Relaxed point defects in Cr2SiB2 (Cmmm)

Each is one defect in a periodic cell, named by the atoms that it adds and removes. Nearby atoms may have rearranged, and its site needn't be the most stable one. Unless it was free, the lattice is the bulk crystal's, which may come from another functional.

One Cr vacancy (B40Cr39Si20), relaxed in r2SCAN:
99
Lattice="0 10.3921 0 7.2471 -5.1961 -5.8062 -7.2471 5.1961 -5.8062" pbc="T T T"
Si 1.385 0.022 -10.25
B -1.441 2.102 -10.203
B 1.441 2.102 -10.203
B 0 3.013 -10.221
Si 0 5.163 -10.193
B 0 7.288 -10.156
B -1.448 8.25 -10.159
B 1.448 8.25 -10.159
Si -1.385 10.414 -10.25
Cr 2.884 -1.431 -8.718
Cr 0 1.46 -8.741
Cr 2.906 1.456 -8.704
Cr -1.454 3.748 -8.717
Cr 1.454 3.748 -8.717
Cr -1.447 6.637 -8.709
Cr 1.447 6.637 -8.709
Cr 0 8.946 -8.72
Cr -2.884 8.961 -8.718
Cr -2.906 11.848 -8.704
Si 1.444 0.008 -7.266
Si 4.338 -0.008 -7.254
B -1.453 2.13 -7.265
B 1.453 2.13 -7.265
B 4.346 2.118 -7.261
B -2.904 3.081 -7.256
B 0 3.078 -7.269
B 2.904 3.081 -7.256
Si -2.895 5.197 -7.263
Si 0 5.198 -7.258
Si 2.895 5.197 -7.263
B -2.891 7.327 -7.269
B 0 7.322 -7.262
B 2.891 7.327 -7.269
B -1.444 8.276 -7.263
B 1.444 8.276 -7.263
Si -4.338 10.385 -7.254
Si -1.444 10.401 -7.266
B -4.346 12.51 -7.261
B 4.348 -2.136 -7.248
B -4.348 8.256 -7.248
Cr 5.79 -1.459 -5.806
Cr 2.889 -1.441 -5.806
Cr 2.895 1.448 -5.806
Cr 5.788 1.424 -5.806
Cr 0 1.453 -5.806
Cr -4.367 3.749 -5.806
Cr 4.367 3.749 -5.806
Cr -1.45 3.753 -5.806
Cr 1.45 3.753 -5.806
Cr -4.306 6.632 -5.806
Cr -1.448 6.644 -5.806
Cr 1.448 6.644 -5.806
Cr 4.306 6.632 -5.806
Cr -5.79 8.934 -5.806
Cr 0 8.949 -5.806
Cr -2.889 8.951 -5.806
Cr -5.788 11.817 -5.806
Cr -2.895 11.84 -5.806
B 4.348 -2.136 -4.364
Si 4.338 -0.008 -4.358
B 4.346 2.118 -4.352
B -2.904 3.081 -4.357
B 2.904 3.081 -4.357
Si 0 5.198 -4.354
B 0 7.322 -4.351
B -4.348 8.256 -4.364
Si -4.338 10.385 -4.358
B -4.346 12.51 -4.352
Si 1.444 0.008 -4.346
B -1.453 2.13 -4.348
B 1.453 2.13 -4.348
B 0 3.078 -4.343
Si -2.895 5.197 -4.349
Si 2.895 5.197 -4.349
B -2.891 7.327 -4.343
B 2.891 7.327 -4.343
B -1.444 8.276 -4.35
B 1.444 8.276 -4.35
Si -1.444 10.401 -4.346
Cr 2.884 -1.431 -2.894
Cr 0 1.46 -2.871
Cr 2.906 1.456 -2.908
Cr -1.454 3.748 -2.896
Cr 1.454 3.748 -2.896
Cr -1.447 6.637 -2.904
Cr 1.447 6.637 -2.904
Cr 0 8.946 -2.892
Cr -2.884 8.961 -2.894
Cr -2.906 11.848 -2.908
B 0 7.288 -1.456
B -1.448 8.25 -1.454
B 1.448 8.25 -1.454
Si 1.385 0.022 -1.363
B -1.441 2.102 -1.409
B 1.441 2.102 -1.409
B 0 3.013 -1.391
Si 0 5.163 -1.42
Si -1.385 10.414 -1.363
Cr 0 8.881 0

One Si vacancy (B40Cr40Si19), relaxed in r2SCAN:
99
Lattice="0 10.3921 0 7.2471 -5.1961 -5.8062 -7.2471 5.1961 -5.8062" pbc="T T T"
B -1.444 2.126 -10.161
B 1.449 2.074 -10.161
B 0.011 3.066 -10.161
Si 0.002 5.196 -10.161
B 0.011 7.326 -10.161
B -1.444 8.266 -10.161
B 1.449 8.318 -10.161
Si -1.375 10.392 -10.161
Cr 2.904 -1.472 -8.702
Cr -0.005 1.472 -8.702
Cr 2.904 1.472 -8.702
Cr -1.453 3.758 -8.71
Cr 1.449 3.755 -8.711
Cr -1.453 6.634 -8.71
Cr 1.449 6.637 -8.711
Cr -2.895 8.947 -8.711
Cr -0.005 8.92 -8.702
Cr -2.895 11.837 -8.711
B 4.345 -2.126 -7.261
Si 1.449 0 -7.323
Si 4.335 0 -7.266
B -1.446 2.126 -7.261
B 1.449 2.124 -7.264
B 4.345 2.126 -7.261
B -2.902 3.07 -7.254
B -0.001 3.077 -7.26
B 2.9 3.077 -7.26
Si -0.001 5.196 -7.257
Si 2.9 5.196 -7.257
B -2.902 7.322 -7.254
B -0.001 7.315 -7.26
B 2.9 7.315 -7.26
B -4.348 8.273 -7.256
B -1.446 8.266 -7.261
B 1.449 8.268 -7.264
Si -4.347 10.392 -7.259
Si -1.436 10.392 -7.266
B -4.348 12.511 -7.256
Si -2.912 5.196 -7.249
Cr 2.894 -1.447 -5.807
Cr 5.794 -1.438 -5.806
Cr 0.005 1.447 -5.807
Cr 2.894 1.447 -5.807
Cr 5.794 1.438 -5.806
Cr -4.344 3.724 -5.814
Cr -1.453 3.751 -5.805
Cr 1.449 3.755 -5.803
Cr 4.352 3.751 -5.805
Cr -1.453 6.641 -5.805
Cr 1.449 6.637 -5.803
Cr 4.352 6.641 -5.805
Cr -4.344 6.668 -5.814
Cr 0.005 8.945 -5.807
Cr -5.798 8.951 -5.805
Cr -2.896 8.954 -5.806
Cr -5.798 11.833 -5.805
Cr -2.896 11.83 -5.806
B 4.349 -2.122 -4.355
Si 1.449 0 -4.355
Si 4.342 0 -4.355
B -1.45 2.122 -4.355
B 1.449 2.123 -4.355
B 4.349 2.122 -4.355
B -2.904 3.07 -4.355
B -0.002 3.076 -4.355
B 2.9 3.076 -4.355
Si -2.973 5.196 -4.355
Si -0.007 5.196 -4.355
Si 2.906 5.196 -4.355
B -2.904 7.322 -4.355
B -0.002 7.317 -4.355
B 2.9 7.317 -4.355
B -4.359 8.263 -4.355
B -1.45 8.27 -4.355
B 1.449 8.269 -4.355
Si -4.35 10.392 -4.355
Si -1.443 10.392 -4.355
B -4.359 12.522 -4.355
Cr 2.894 -1.447 -2.902
Cr 0.005 1.447 -2.902
Cr 2.894 1.447 -2.902
Cr -1.453 3.751 -2.905
Cr 1.449 3.755 -2.906
Cr -1.453 6.641 -2.905
Cr 1.449 6.637 -2.906
Cr 0.005 8.945 -2.902
Cr -2.896 8.954 -2.903
Cr -2.896 11.83 -2.903
Si -0.001 5.196 -1.453
Si 1.449 0 -1.386
B -1.446 2.126 -1.448
B 1.449 2.124 -1.446
B -0.001 3.077 -1.45
B -0.001 7.315 -1.45
B -1.446 8.266 -1.448
B 1.449 8.268 -1.446
Si -1.436 10.392 -1.443
Cr -0.005 1.472 -0.007
Cr -0.005 8.92 -0.007

One B vacancy (B39Cr40Si20), relaxed in r2SCAN:
99
Lattice="0 10.3921 0 7.2471 -5.1961 -5.8062 -7.2471 5.1961 -5.8062" pbc="T T T"
Cr 0 1.447 -11.61
Cr 0 8.937 -11.611
Si 1.433 0.021 -10.161
B -1.365 2.177 -10.161
B 1.365 2.177 -10.161
Si 0 5.113 -10.161
B 0 7.282 -10.161
B -1.444 8.268 -10.161
B 1.444 8.268 -10.161
Si -1.433 10.414 -10.161
Cr 2.897 -1.447 -8.71
Cr 0 1.447 -8.712
Cr 2.89 1.447 -8.711
Cr -1.467 3.754 -8.697
Cr 1.467 3.754 -8.697
Cr -1.454 6.645 -8.706
Cr 1.454 6.645 -8.706
Cr -2.897 8.946 -8.71
Cr 0 8.937 -8.711
Cr -2.89 11.839 -8.711
B 4.349 -2.118 -7.255
Si 1.442 0.002 -7.266
Si 4.348 -0.003 -7.256
B -1.449 2.125 -7.261
B 1.449 2.125 -7.261
B 4.345 2.122 -7.26
B -2.898 3.078 -7.26
B 0 3.079 -7.3
B 2.898 3.078 -7.26
Si -2.899 5.193 -7.259
Si 0 5.188 -7.28
Si 2.899 5.193 -7.259
B -2.902 7.318 -7.255
B 0 7.314 -7.256
B 2.902 7.318 -7.255
B -4.349 8.274 -7.255
B -1.45 8.269 -7.257
B 1.45 8.269 -7.257
Si -4.348 10.389 -7.256
Si -1.442 10.394 -7.266
B -4.345 12.514 -7.26
Cr 2.898 -1.447 -5.804
Cr 5.78 -1.442 -5.818
Cr 0 1.447 -5.808
Cr 2.898 1.445 -5.805
Cr 5.793 1.449 -5.81
Cr -4.35 3.75 -5.806
Cr -1.447 3.748 -5.805
Cr 1.447 3.748 -5.805
Cr 4.35 3.75 -5.806
Cr -4.357 6.643 -5.804
Cr -1.451 6.64 -5.805
Cr 1.451 6.64 -5.805
Cr 4.357 6.643 -5.804
Cr -2.898 8.945 -5.804
Cr 0 8.945 -5.805
Cr -5.78 8.95 -5.818
Cr -5.793 11.841 -5.81
Cr -2.898 11.837 -5.805
B 4.386 -2.124 -4.355
Si 1.451 -0.002 -4.355
Si 4.362 -0.008 -4.355
B -1.449 2.122 -4.355
B 1.449 2.122 -4.355
B 4.349 2.122 -4.355
B -2.899 3.075 -4.355
B 0 3.074 -4.355
B 2.899 3.075 -4.355
Si -2.903 5.198 -4.355
Si 0 5.194 -4.355
Si 2.903 5.198 -4.355
B -2.914 7.323 -4.355
B 0 7.317 -4.355
B 2.914 7.323 -4.355
B -4.386 8.269 -4.355
B -1.454 8.266 -4.355
B 1.454 8.266 -4.355
Si -4.362 10.384 -4.355
Si -1.451 10.391 -4.355
B -4.349 12.514 -4.355
Cr 2.898 -1.447 -2.905
Cr 0 1.447 -2.901
Cr 2.898 1.445 -2.905
Cr -1.447 3.748 -2.905
Cr 1.447 3.748 -2.905
Cr -1.451 6.64 -2.905
Cr 1.451 6.64 -2.905
Cr -2.898 8.945 -2.905
Cr 0 8.945 -2.904
Cr -2.898 11.837 -2.905
B 0 7.314 -1.453
B -1.45 8.269 -1.452
B 1.45 8.269 -1.452
Si 1.442 0.002 -1.444
B -1.449 2.125 -1.448
B 1.449 2.125 -1.448
B 0 3.079 -1.409
Si 0 5.188 -1.43
Si -1.442 10.394 -1.444
